Relaxed surfaces of CsCuTiS2Se (Pnma)

Miller indices refer to the conventional cell with roughly a = 10.1 Å, b = 3.7 Å, c = 15.3 Å. A slab's termination, or an adsorbate's site, needn't be the most stable one. Unless it was free, the lattice is the bulk crystal's, which may come from another functional.

A (213) slab (20 Cs, 20 Cu, 40 S, 20 Se and 20 Ti atoms), relaxed in r2SCAN+rVV10:
120
Lattice="12.4262 0 0 -5.9661 17.703 0 0 0 28.3827" pbc="T T F"
Se 4.706 8.228 7.63
Cs 8.064 3.402 7.933
Cs -0.732 12.125 7.933
S -3.06 17.518 7.944
S -1.664 8.584 7.998
S 1.212 17.694 8.131
Se 10.478 0.596 8.676
Cs 1.141 2.859 9.242
Cu 2.839 8.148 9.225
S 1.33 9.838 9.225
Cs 4.3 11.521 9.197
Cu 0.157 16.086 9.192
Cu 9.675 7.177 9.294
Ti 2.829 16.628 9.277
Ti 0.003 8.016 9.44
S 1.597 14.4 9.361
Se 10.621 5.04 9.464
S 1.537 6.293 9.501
Ti 5.539 7.261 9.566
Se -3.951 13.919 9.596
Ti -3.245 16.257 9.651
Cu 5.879 16.807 9.74
S 4.964 5.033 9.939
S 4.943 14.818 9.892
S 7.707 7.424 10.287
Cs 5.725 1.786 10.736
Cs -3.165 10.535 10.668
S -1.247 16.209 10.858
S -4.848 17.075 11.116
Cu 6.828 5.48 11.258
Se 4.27 8.262 11.337
Cu -2.262 14.194 11.324
Ti 6.646 14.775 11.441
S -1.016 7.909 11.605
Ti 0.677 14.67 11.6
Se 2.229 17.001 11.602
Cu 0.731 6.39 11.664
Ti 10.372 5.631 11.766
S -0.658 12.737 11.807
Se 8.444 3.818 11.852
Cu 3.906 15.308 11.873
Ti 4.038 5.77 12.058
Se 6.297 12.376 12.176
Cs 11.005 1.404 12.263
S 2.788 13.361 12.38
S 3.073 3.586 12.483
S -0.25 4.474 12.542
Cs 1.686 10.147 12.469
S -3.392 14.687 13.285
S 5.875 5.785 13.355
Cs 7.098 9.023 13.379
S 5.523 15.545 13.419
Cs 3.535 0.289 13.473
Se 2.211 6.72 13.573
Cu 7.909 12.795 13.896
Ti 4.55 13.347 13.921
Cu 4.705 3.908 14.01
S 9.333 6.386 13.997
Se 0.076 15.404 13.971
Ti -1.715 13.367 14.07
Ti 8.175 4.336 14.313
Se 6.384 2.299 14.412
S -2.873 11.317 14.385
Cu 1.755 13.795 14.372
Ti 1.91 4.356 14.462
Cu -1.449 4.908 14.486
Se 4.249 10.983 14.81
Cs 2.925 17.414 14.909
S 0.937 2.158 14.964
Cs -0.637 8.68 15.004
S 0.585 11.918 15.028
S 9.852 3.016 15.097
S 6.71 13.229 15.84
Cs 4.774 7.556 15.913
S 3.387 14.117 15.9
S 3.672 4.342 16.003
Cs -4.544 16.299 16.12
Se 0.163 5.327 16.207
Ti 2.422 11.933 16.325
Cu 2.554 2.395 16.51
Se -1.984 13.885 16.531
S 7.118 4.966 16.575
Ti -3.912 12.072 16.616
Cu 5.729 11.313 16.718
Se 4.231 0.702 16.781
Ti 5.783 3.033 16.783
S 7.476 9.794 16.777
Ti -0.186 2.928 16.941
Se 2.19 9.441 17.046
Cu 8.722 3.509 17.059
Cu -0.368 12.223 17.125
S 11.308 0.628 17.266
S 7.707 1.494 17.525
Cs 0.735 15.917 17.647
Cs 9.625 7.168 17.715
S -1.247 10.279 18.096
S 1.496 12.67 18.444
S 1.517 2.885 18.49
Cu 0.581 0.896 18.643
Ti 9.705 1.446 18.731
Se 10.412 3.784 18.786
Ti 0.921 10.442 18.816
Ti 6.457 9.687 18.943
S 4.923 11.41 18.882
Se -4.161 12.663 18.919
S 4.863 3.303 19.022
Ti 3.631 1.075 19.106
Cu -3.215 10.526 19.089
Cs 5.319 14.844 19.14
Cu 6.303 1.617 19.191
Cs 2.16 6.182 19.185
S 5.13 7.865 19.157
Cu 3.621 9.555 19.157
Se -4.018 17.107 19.707
S 5.249 0.009 20.251
S 9.52 0.185 20.438
Cs 7.193 5.578 20.45
S 8.124 9.119 20.385
Cs -1.604 14.301 20.45
Se 1.754 9.475 20.753

A (101) slab (8 Cs, 8 Cu, 16 S, 8 Se and 8 Ti atoms), relaxed in r2SCAN+rVV10:
48
Lattice="3.6577 0 0 0 18.3197 0 0 0 33.787" pbc="T T F"
Cu 0.914 17.859 8.478
S 2.743 16.727 8.829
S 0.914 1.554 9.359
S 2.743 11.164 10.219
Ti 2.743 0.258 10.306
Cs 0.914 14.208 10.463
Cs 0.914 4.971 10.644
Se 2.743 7.965 11.038
Ti 0.914 9.771 11.108
Se 0.914 17.563 11.894
S 2.743 2.505 12.201
Cu 2.743 11.462 12.459
Cu 0.914 1.368 12.977
S 0.914 10.348 13.285
Se 2.743 13.6 13.506
Se 0.914 4.872 14.199
Ti 2.743 3.03 14.411
Cs 2.743 7.903 14.774
Cs 2.743 16.904 14.923
Ti 0.914 12.665 15.12
S 0.914 1.595 15.216
S 2.743 11.353 16.116
S 0.914 14.478 16.491
Cu 0.914 5.008 16.58
Cu 2.743 13.312 17.207
S 2.743 3.842 17.296
S 0.914 6.967 17.671
S 2.743 16.725 18.571
Ti 2.743 5.655 18.667
Cs 0.914 1.416 18.864
Cs 0.914 10.417 19.013
Ti 0.914 15.29 19.376
Se 2.743 13.448 19.588
Se 0.914 4.72 20.281
S 2.743 7.972 20.502
Cu 2.743 16.952 20.81
Cu 0.914 6.858 21.328
S 0.914 15.815 21.586
Se 2.743 0.757 21.893
Ti 2.743 8.549 22.679
Se 0.914 10.355 22.749
Cs 2.743 13.349 23.143
Cs 2.743 4.111 23.324
Ti 0.914 18.061 23.481
S 0.914 7.156 23.568
S 2.743 16.766 24.428
S 0.914 1.593 24.958
Cu 2.743 0.461 25.309

A (015) slab (20 Cs, 20 Cu, 40 S, 20 Se and 20 Ti atoms), relaxed in r2SCAN+rVV10 with the first 36 atoms held:
120
Lattice="10.0446 0 0 0 23.8578 0 0 0 27.2942" pbc="T T F"
S 2.552 7.9 11.935
S 2.47 19.829 11.935
Cs 7.619 0.766 11.963
Cs 7.448 12.695 11.963
Cu 2.519 5.617 12.058
Cu 2.503 17.546 12.058
Cu 7.541 6.312 12.888
Cu 7.526 18.241 12.888
S 7.574 4.029 13.01
Cs 2.596 11.163 12.983
S 7.493 15.958 13.01
Cs 2.426 23.092 12.983
Se 4.591 2.052 13.499
Se 0.431 13.981 13.499
S 0.518 2.152 13.617
Ti 5.446 4.514 13.589
S 4.505 14.08 13.617
Ti 9.621 16.442 13.589
Ti 0.424 4.611 13.706
S 5.54 6.973 13.677
Ti 4.598 16.54 13.706
S 9.527 18.902 13.677
Se 9.613 7.073 13.796
Se 5.454 19.002 13.796
S 2.552 5.096 14.284
Cs 7.448 9.891 14.312
S 2.47 17.025 14.284
Cs 7.619 21.82 14.312
Cu 2.519 2.813 14.406
Cu 2.503 14.742 14.406
Cu 7.541 3.508 15.237
Cu 7.526 15.437 15.237
Cs 2.596 8.359 15.331
Cs 2.426 20.288 15.331
S 7.574 1.225 15.359
S 7.493 13.154 15.359
Cs 2.37 5.256 8.154
Cs 2.652 17.185 8.154
S 7.409 9.514 8.376
S 7.658 21.443 8.376
Cu 7.52 11.689 8.677
Cu 7.547 23.618 8.677
Se 5.423 0.635 8.775
Se 4.528 7.77 8.832
Se 9.643 12.564 8.775
Se 0.495 19.699 8.832
S 0.411 7.875 8.97
S 4.612 19.803 8.97
S 9.576 0.533 9.09
S 5.491 12.462 9.09
Ti 5.396 10.164 9.254
Ti 9.671 22.093 9.254
Cs 7.558 3.658 9.364
Ti 0.299 10.273 9.356
Cs 7.509 15.587 9.364
Ti 4.723 22.202 9.356
S 2.49 10.742 9.474
S 2.532 22.671 9.474
Cu 2.443 8.485 9.73
Cu 2.579 20.414 9.73
Cs 2.451 2.024 10.489
Cs 2.571 13.953 10.489
Cu 7.581 9.102 10.606
Cu 7.485 21.03 10.606
S 7.561 6.816 10.654
S 7.506 18.744 10.654
Se 4.576 4.833 11.121
Se 0.446 16.762 11.121
S 0.528 4.949 11.245
Ti 5.437 7.261 11.243
S 4.494 16.877 11.245
Ti 9.63 19.19 11.243
Ti 0.431 7.385 11.36
Ti 4.591 19.313 11.36
S 5.591 9.724 11.528
S 9.476 21.653 11.528
Se 9.612 9.892 11.65
Se 5.454 21.821 11.65
Se 0.432 11.162 15.644
Se 4.59 23.091 15.644
S 4.454 11.33 15.766
S 0.569 23.259 15.766
Ti 5.454 1.74 15.934
Ti 9.613 13.669 15.934
S 5.551 4.176 16.049
S 9.516 16.105 16.049
Ti 0.415 1.864 16.052
Ti 4.607 13.793 16.052
Se 9.598 4.292 16.173
Se 5.468 16.221 16.173
S 2.539 2.309 16.64
S 2.484 14.238 16.64
Cu 2.559 0.023 16.688
Cu 2.463 11.952 16.688
Cs 7.474 7.101 16.806
Cs 7.593 19.03 16.806
Cu 7.466 0.64 17.565
Cu 7.601 12.569 17.565
S 7.554 10.312 17.821
S 7.513 22.24 17.821
Cs 2.536 5.467 17.93
Ti 9.746 10.781 17.938
Cs 2.486 17.396 17.93
Ti 5.321 22.71 17.938
Ti 4.649 10.89 18.04
Ti 0.374 22.819 18.04
S 4.554 8.592 18.204
S 0.469 20.521 18.204
S 5.433 1.25 18.324
S 9.634 13.179 18.324
Se 9.55 1.355 18.463
Se 0.401 8.489 18.519
Se 5.517 13.284 18.463
Se 4.621 20.418 18.519
Cu 2.524 9.365 18.618
Cu 2.498 21.293 18.618
S 2.635 11.539 18.918
S 2.387 23.468 18.918
Cs 7.392 3.869 19.14
Cs 7.675 15.798 19.14

A (013) slab (16 Cs, 16 Cu, 32 S, 16 Se and 16 Ti atoms), relaxed in r2SCAN+rVV10 with the first 44 atoms held:
96
Lattice="10.0446 0 0 0 18.8449 0 0 0 27.6441" pbc="T T F"
Cs 7.619 0.614 11.651
Cs 7.448 10.037 11.651
S 5.54 7.054 11.763
S 9.527 16.476 11.763
S 7.574 4.036 11.851
Se 9.613 7.179 11.853
S 7.493 13.458 11.851
Se 5.454 16.602 11.853
Ti 5.446 4.649 12.291
Ti 9.621 14.072 12.291
Ti 0.424 4.773 12.38
Ti 4.598 14.196 12.38
Se 4.591 2.243 12.817
S 2.552 5.387 12.819
Se 0.431 11.666 12.817
S 2.47 14.809 12.819
S 0.518 2.369 12.907
S 4.505 11.791 12.907
Cs 2.596 8.808 13.02
Cs 2.426 18.23 13.02
Cu 2.519 3.206 13.507
Cu 2.503 12.629 13.507
Cu 7.541 4.086 14.137
Cu 7.526 13.509 14.137
Cs 7.448 7.907 14.624
Cs 7.619 17.33 14.624
S 5.54 4.924 14.737
S 9.527 14.346 14.737
S 7.574 1.906 14.825
Se 9.613 5.049 14.827
S 7.493 11.328 14.825
Se 5.454 14.472 14.827
Ti 5.446 2.519 15.265
Ti 9.621 11.942 15.265
Ti 0.424 2.643 15.353
Ti 4.598 12.066 15.353
Se 4.591 0.113 15.791
S 2.552 3.257 15.793
Se 0.431 9.536 15.791
S 2.47 12.679 15.793
S 0.518 0.239 15.881
S 4.505 9.661 15.881
Cs 2.596 6.678 15.994
Cs 2.426 16.101 15.994
Cs 7.47 2.628 8.324
Cs 7.597 12.051 8.324
Se 9.689 8.931 8.44
Se 5.378 18.353 8.44
Cu 7.534 8.146 8.63
Cu 7.533 17.569 8.63
S 7.32 5.967 8.785
S 5.541 9.063 8.839
S 7.746 15.39 8.785
S 9.526 18.486 8.839
Ti 5.317 6.866 9.488
Ti 9.749 16.289 9.488
Cs 2.417 1.517 9.556
Ti 0.424 6.929 9.6
S 2.618 7.407 9.633
Cs 2.605 10.939 9.556
Ti 4.598 16.351 9.6
S 2.404 16.829 9.633
Se 4.538 4.356 9.847
Se 0.484 13.779 9.847
S 0.442 4.534 9.901
S 4.581 13.956 9.901
Cu 2.472 5.281 10.53
Cu 2.551 14.704 10.53
Cu 7.537 6.184 11.058
Cu 7.53 15.607 11.058
Cu 2.515 1.108 16.586
Cu 2.507 10.531 16.586
Cu 7.494 2.011 17.114
Cu 7.573 11.434 17.114
S 5.464 2.759 17.744
S 9.603 12.181 17.744
Se 9.561 2.936 17.797
Se 5.506 12.359 17.797
Ti 5.447 0.364 18.044
S 7.427 9.308 18.011
Ti 9.62 9.786 18.044
S 7.64 18.731 18.011
Cs 7.439 5.776 18.088
Cs 7.628 15.198 18.088
Ti 0.295 0.426 18.157
Ti 4.727 9.849 18.157
S 4.504 7.652 18.805
S 0.518 17.074 18.805
S 2.298 1.325 18.859
S 2.724 10.748 18.859
Cu 2.511 8.569 19.014
Cu 2.511 17.991 19.014
Se 0.356 7.784 19.204
Se 4.666 17.207 19.204
Cs 2.447 4.664 19.32
Cs 2.575 14.087 19.32

A (112) slab (16 Cs, 16 Cu, 32 S, 16 Se and 16 Ti atoms), relaxed in r2SCAN+rVV10 with the first 36 atoms held:
96
Lattice="10.6899 0 0 2.5031 16.7919 0 0 0 29.629" pbc="T T F"
Ti 6.056 3.717 12.564
S 8.056 2.731 12.919
Cu 2.68 2.999 13.027
Se 10.597 5.481 13.034
Se 4.627 1.629 13.189
Cs 4.47 16.008 13.179
Se 7.315 13.756 13.304
Cs 9.975 16.169 13.315
Se 12.034 9.904 13.459
Cu 9.262 12.386 13.466
S 3.886 12.654 13.574
Ti 5.885 11.668 13.929
Ti 10.775 3.153 14.194
S 8.605 10.434 14.462
S 11.142 13.045 14.512
Cu 3.291 10.694 14.59
S 5.518 4.504 14.835
Cs 2.753 6.885 14.8
Cs 7.937 7.093 14.829
S 5.171 9.474 14.794
Cu 7.399 3.284 15.039
S 10.238 0.933 15.117
S 2.085 3.544 15.167
Ti 10.604 10.825 15.435
Ti 4.805 2.31 15.7
S 6.804 1.324 16.055
Cu 1.428 1.593 16.163
Se 9.346 4.074 16.17
Se 3.375 0.222 16.325
Cs 3.218 14.601 16.315
Se 6.063 12.349 16.44
Cs 8.723 14.762 16.45
Se 10.782 8.497 16.595
Cu 8.01 10.979 16.602
S 2.634 11.248 16.71
Ti 4.634 10.261 17.065
Cs 10.851 10.137 8.22
S 12.149 13.668 8.215
S 7.724 7.037 8.607
S 1.976 3.384 9.063
Cu 9.743 6.236 9.134
Cs 3.565 0.454 9.602
Cs 9 0.816 9.748
Ti 7.389 5.132 9.736
Se 1.156 6.941 9.737
Se 5.931 3.113 9.899
S 9.4 4.159 9.893
Ti 2.831 13.438 9.917
Se 8.662 14.807 9.963
Cu 10.797 13.764 10.117
Cu 3.781 3.902 10.192
S 5.19 13.875 10.165
Cs 4.418 8.019 10.529
Se 2.66 11.131 10.518
Ti 1.303 4.628 10.834
Ti 7.337 13.076 11.03
S 9.824 11.876 11.256
Cu 4.674 12.038 11.461
Cs 9.258 8.511 11.639
S 12.4 14.444 11.639
S 6.537 10.871 11.651
S 6.788 5.914 11.854
Cu 8.669 4.679 12.037
S 3.295 5.034 12.006
S 0.76 2.261 12.106
Ti 11.801 12.141 12.451
Ti 9.578 1.837 17.178
S 9.93 11.717 17.523
S 7.395 8.944 17.623
Cu 2.021 9.3 17.592
S 3.901 8.064 17.775
S 4.152 3.107 17.978
Cs 1.431 5.467 17.99
S 11.483 16.326 17.99
Cu 6.016 1.94 18.168
S 0.866 2.102 18.373
Ti 3.353 0.902 18.599
Ti 9.387 9.35 18.795
Se 8.03 2.847 19.111
Cs 6.272 5.959 19.1
Cu 6.909 10.076 19.437
S 5.5 0.103 19.464
Cu 10.583 0.214 19.512
Ti 7.859 0.54 19.712
S 11.98 9.819 19.736
Se 4.759 10.865 19.731
Se 4.531 15.963 19.666
Se 9.534 7.038 19.892
Ti 3.301 8.847 19.893
Cs 12.38 13.162 19.881
Cs 7.125 13.524 20.027
Cu 11.637 7.742 20.495
S 8.714 10.594 20.566
S 2.966 6.941 21.022
S 9.231 0.31 21.414
Cs 10.528 3.841 21.409

A (213) slab (20 Cs, 20 Cu, 40 S, 20 Se and 20 Ti atoms), relaxed in r2SCAN+rVV10 with the first 48 atoms held:
120
Lattice="12.4262 0 0 -5.9661 17.703 0 0 0 30.4636" pbc="T T F"
Se -1.717 5.282 12.868
Ti 0.051 7.198 12.851
Ti 6.264 7.33 12.927
Cu 2.821 7.855 12.948
S 1.444 14.292 12.901
Cu 6.039 16.711 12.94
Cs 3.823 11.556 13.32
Se -4.002 13.879 13.308
Cs 0.731 2.655 13.407
S 5.263 5.135 13.429
S 4.936 14.792 13.515
S 1.772 5.917 13.557
S -1.278 16.231 14.348
S 7.985 7.355 14.39
Cs 5.729 1.79 14.498
S -4.77 17.012 14.476
Se 4.496 8.269 14.597
Cs -3.329 10.591 14.585
Cu 6.881 5.436 14.964
S -0.95 7.855 15.003
Cu -2.327 14.292 14.957
Ti 6.656 14.818 14.978
Se 2.211 16.866 15.037
Ti 0.443 14.95 15.054
Se 8.556 3.8 15.427
Ti 10.324 5.716 15.41
Ti 4.111 5.848 15.486
Cu 0.668 6.373 15.507
S -0.71 12.811 15.46
Cu 3.886 15.23 15.499
Cs 1.67 10.075 15.879
Se 6.27 12.397 15.866
Cs 11.004 1.173 15.965
S 3.11 3.654 15.988
S -0.382 4.435 16.116
S 2.782 13.311 16.074
S 5.831 5.874 16.948
S -3.431 14.749 16.907
S 5.503 15.53 17.035
Cs 3.576 0.308 17.057
Cs 6.944 9.109 17.144
Se 2.343 6.787 17.156
Cu 4.728 3.955 17.523
Cu 7.945 12.811 17.515
Ti 4.502 13.336 17.536
S 9.323 6.374 17.562
Ti -1.711 13.468 17.613
Se 0.057 15.384 17.596
Se 0.257 17.289 8.329
S 2.81 0.099 8.383
S 9.185 8.532 8.465
Cs 10.299 4.798 8.848
Cs 1.155 14.03 8.997
S 9.182 1.598 9.264
Cu -1.537 8.254 9.839
S 2.937 10.75 9.801
Ti -1.598 17.419 9.831
Cu 2.024 17.473 9.893
Se 0.036 2.165 10.01
Se 0.432 7.062 10.049
Cu 1.723 0.541 10.329
Ti 10.734 0.466 10.333
Cs 2.994 4.157 10.319
Cs 6.126 13.259 10.363
S 3.638 15.928 10.373
Ti 8.352 8.583 10.516
Ti 2.121 8.778 10.556
Cu 4.652 9.559 10.575
Se -1.951 15.148 10.765
S 7.387 6.51 10.918
S -5.405 16.373 10.936
S 3.923 7.481 10.973
Se 6.641 9.897 11.732
S 6.793 0.007 11.84
S 3.381 0.757 11.875
Cs 7.953 3.255 11.893
S -2.278 8.791 11.893
Cs -0.976 12.042 11.938
Cu -0.223 15.737 12.359
Ti -3.662 16.357 12.382
Cu 9.013 6.839 12.461
Ti 2.554 16.437 12.469
S 1.174 9.358 12.599
Se 10.254 0.701 12.717
Se 6.479 2.262 17.747
S -2.833 11.308 17.865
Ti 8.213 4.229 17.995
Cu 1.754 13.826 18.003
Ti 2.003 4.309 18.081
Cu -1.436 4.929 18.104
Cs -0.684 8.624 18.525
S 0.926 2.206 18.589
S 9.94 2.956 18.623
S 0.619 11.875 18.571
Cs 2.814 17.411 18.571
Se 4.126 10.769 18.731
S 3.745 4.293 19.528
S 6.843 13.185 19.491
S 3.379 14.156 19.545
Se 0.291 5.518 19.699
Cu 6.115 11.107 19.889
Ti -3.78 11.888 19.907
Ti 2.415 12.083 19.948
Cu 2.583 2.422 20.135
Ti 5.999 2.497 20.131
S 7.129 4.738 20.091
Cs 4.641 7.407 20.101
Cs -4.654 16.509 20.144
Se -2.091 13.604 20.414
Se 4.271 0.798 20.454
Ti -0.062 3.247 20.633
Cu 8.743 3.193 20.57
Cu -0.122 12.412 20.625
S 7.83 9.915 20.663
S 7.551 1.365 21.2
Cs 9.611 6.635 21.467
Cs 0.467 15.868 21.615
S 1.581 12.134 21.999
S 1.497 2.864 22.081
Se 10.51 3.376 22.135

A (114) slab (20 Cs, 20 Cu, 40 S, 20 Se and 20 Ti atoms), relaxed in r2SCAN+rVV10 with the first 46 atoms held:
120
Lattice="10.6899 0 0 5.0062 20.5845 0 0 0 29.0788" pbc="T T F"
S 0.452 0.159 12.259
Cu 11.154 8.99 12.345
S 5.84 9.198 12.547
S 9.273 10.214 12.523
Ti 4.921 18.348 12.462
Se 7.13 5.682 12.637
S 10.559 6.814 12.716
Ti 8.559 7.862 12.678
Cu 5.183 7.037 12.901
Se 5.099 15.777 12.857
Cs 6.507 12.493 13.215
Cs 11.692 12.682 13.306
Cu 13.016 18.139 13.62
Se 2.411 9.398 13.664
Ti 9.64 17.314 13.843
S 7.64 18.362 13.805
Se 11.069 19.493 13.883
S 8.926 14.961 13.998
S 12.359 15.977 13.974
Ti 2.589 6.828 14.059
Cu 7.046 16.185 14.176
S 2.051 4.432 14.261
Cs 3.218 1.092 14.45
Cs 8.723 1.203 14.628
S 14.897 18.448 14.817
Cu 9.902 6.695 14.903
Ti 14.359 16.052 15.02
S 4.588 6.903 15.105
S 8.022 7.919 15.081
Se 5.878 3.386 15.195
Ti 7.308 5.566 15.236
S 9.307 4.518 15.274
Se 3.847 13.481 15.415
Cu 3.931 4.741 15.459
Cs 5.256 10.198 15.773
Cs 10.44 10.387 15.864
Se 11.849 7.103 16.222
Cu 11.765 15.843 16.178
Ti 8.388 15.018 16.401
S 6.389 16.066 16.363
Se 9.818 17.198 16.441
S 11.108 13.681 16.532
Ti 1.337 4.532 16.617
S 7.675 12.666 16.556
Cu 5.794 13.889 16.734
S 0.799 2.137 16.819
Cs 14.477 17.379 7.93
Se 4.541 13.399 8.091
S 5.563 2.3 8.383
Se 8.71 3.471 8.574
Cs 5.981 5.828 8.938
S 14.925 20.534 8.851
Cu 10.467 2.074 8.963
S 11.615 19.548 8.978
Ti 7.514 1.373 9.055
S 4.479 9.162 9.145
Cs 11.348 5.936 9.191
Cu 4.947 0.407 9.271
Ti 5.037 11.474 9.306
S 1.795 2.314 9.734
S 7.218 11.449 9.87
Se 8.404 8.043 10.036
S 10.479 12.474 10.013
Ti 1.23 0.135 10.117
S 11.682 9.137 10.077
Cs 7.795 14.823 10.061
Se 6.384 18.109 10.237
Cu 6.415 9.313 10.34
Ti 9.708 10.319 10.293
Cu 12.292 11.239 10.261
Cs 12.99 14.935 10.566
Cu 14.266 20.436 11.043
S 3.832 0.008 11.115
Ti 10.899 19.444 11.248
Se 3.649 11.738 11.31
S 10.176 17.185 11.446
S 13.623 18.264 11.403
Se 7.335 1.216 11.485
Ti 3.842 9.096 11.504
Cu 8.306 18.408 11.607
Cs 4.508 3.396 11.688
S 3.309 6.725 11.686
Cs 10.016 3.594 12.039
Cs 6.932 19.285 17.039
S 13.638 16.155 17.393
Cs 12.44 19.484 17.391
Cu 8.641 4.472 17.472
Se 4.607 1.08 17.594
S 6.771 5.695 17.633
Ti 13.106 13.784 17.574
S 3.325 4.616 17.676
Ti 6.049 3.436 17.831
Se 13.299 11.142 17.768
S 8.11 2.288 17.963
Cu 2.681 2.444 18.036
Cs 3.958 7.945 18.512
Cu 10.532 13.567 18.738
Se 10.563 4.771 18.842
Cu 4.656 11.641 18.818
Ti 7.239 12.561 18.786
Ti 10.711 2.161 18.962
Cs 9.153 8.057 19.018
S 5.266 13.743 19.002
Se 8.544 14.837 19.043
S 6.469 10.405 19.066
S 9.73 11.431 19.209
S 15.153 20.566 19.345
Cu 6.995 1.889 19.808
Ti 11.911 11.406 19.773
S 12.468 13.718 19.934
Cs 5.6 16.944 19.888
Ti 4.427 0.923 20.024
Cu 1.474 0.221 20.115
S 5.333 3.332 20.101
Cs 10.966 17.052 20.141
S 2.023 2.346 20.227
Se 8.238 19.409 20.505
S 11.385 20.58 20.695
Se 12.407 9.481 20.988
Cs 2.47 5.501 21.149

A (310) slab (20 Cs, 20 Cu, 40 S, 20 Se and 20 Ti atoms), relaxed in r2SCAN+rVV10 with the first 48 atoms held:
120
Lattice="14.8763 0 0 0 15.3205 0 0 0 30.4347" pbc="T T F"
Ti 14.488 3.906 13.06
S 7.113 5.401 13.129
Se 14.493 9.765 13.066
Cs 9.751 7.761 13.302
S 2.342 12.321 13.335
S 9.836 2.999 13.395
Cu 2.375 3.289 13.371
Cs 2.428 7.559 13.428
Cu 9.803 12.032 13.359
S 5.065 9.919 13.601
Se 12.561 5.556 13.664
Ti 12.567 11.414 13.67
Ti 5.701 3.754 14.295
Se 5.706 13.216 14.301
S 13.202 2.259 14.364
Cs 0.964 15.22 14.537
Cu 8.464 4.372 14.606
S 1.049 4.661 14.63
S 8.432 10.659 14.57
Cu 1.016 10.949 14.594
Cs 8.517 0.101 14.663
S 11.154 13.062 14.836
Se 3.774 2.104 14.899
Ti 3.779 11.567 14.905
Ti 11.79 3.906 15.53
Se 11.795 9.765 15.536
S 4.415 5.401 15.599
Cu 14.554 3.289 15.841
Cs 7.053 7.761 15.772
Cu 7.105 12.032 15.829
S 14.521 12.321 15.805
S 7.138 2.999 15.865
Cs 14.606 7.559 15.898
Se 9.863 5.556 16.134
S 2.367 9.919 16.07
Ti 9.868 11.414 16.14
S 10.504 2.259 16.834
Ti 3.003 3.754 16.765
Se 3.008 13.216 16.77
S 5.734 10.659 17.04
Cs 13.142 15.22 17.007
Cs 5.819 0.101 17.132
Cu 5.766 4.372 17.075
S 13.227 4.661 17.1
Cu 13.194 10.949 17.064
S 8.456 13.062 17.305
Se 1.076 2.104 17.369
Ti 1.081 11.567 17.374
S 12.067 5.138 8.105
S 8.453 11.606 8.407
Cs 7.174 14.842 8.862
S 3.34 2.475 9.336
Se 11.202 13.37 9.435
Cs 14.345 15.199 9.451
Ti 10.906 3.963 9.6
Se 8.994 2.436 9.686
Cu 13.484 4.606 9.718
S 14.49 11.628 9.656
Cs 13.105 8.291 9.797
Cu 6.884 11.236 9.86
Ti 9.608 11.868 10.34
Cs 5.46 7.597 10.587
Se 2.328 9.725 10.662
Ti 2.177 3.747 10.765
S 9.75 5.546 10.849
S 5.157 12.271 10.753
S 12.509 3.004 10.941
Se 0.406 5.47 10.889
Cu 12.609 12.144 10.929
Cu 4.741 3.053 10.965
S 7.843 9.92 11.379
Ti 0.739 11.283 11.54
Ti 8.424 3.768 11.84
Se 8.388 13.329 11.922
Cs 3.863 15.166 11.931
S 0.973 2.169 11.994
S 11.156 10.671 11.953
S 3.73 4.682 12.132
Cu 3.76 10.973 12.069
Cs 11.264 0.167 12.151
Cu 11.152 4.397 12.223
Se 6.471 2.178 12.25
Ti 6.5 11.484 12.452
S 13.81 13.105 12.615
S 1.759 5.445 17.819
Ti 9.069 3.824 17.983
Se 9.099 9.838 18.184
Cu 4.417 12.058 18.212
Cs 4.305 7.827 18.284
S 11.839 12.342 18.303
Cu 11.809 3.313 18.365
S 14.596 9.829 18.44
S 4.414 3.011 18.482
Se 7.181 5.669 18.512
Cs 11.707 7.505 18.504
Ti 7.145 11.428 18.595
Ti 14.831 3.623 18.895
S 7.726 2.26 19.056
Cu 2.96 4.483 19.505
S 3.06 10.664 19.494
Cu 10.829 10.713 19.469
Se 0.287 13.13 19.546
S 5.819 13.206 19.586
S 10.413 4.61 19.682
Ti 13.393 11.408 19.67
Se 13.241 2.065 19.773
Cs 10.11 15.258 19.847
Ti 5.961 4.208 20.095
Cs 2.465 0.631 20.638
Cu 8.685 3.575 20.575
Se 6.576 10.096 20.749
Cu 2.086 12.267 20.717
S 1.079 3.968 20.778
Ti 4.664 11.623 20.834
Se 4.367 5.709 20.999
Cs 1.225 7.538 20.984
S 12.23 10.136 21.099
Cs 8.396 7.181 21.573
S 7.116 3.946 22.028
S 3.503 12.798 22.33
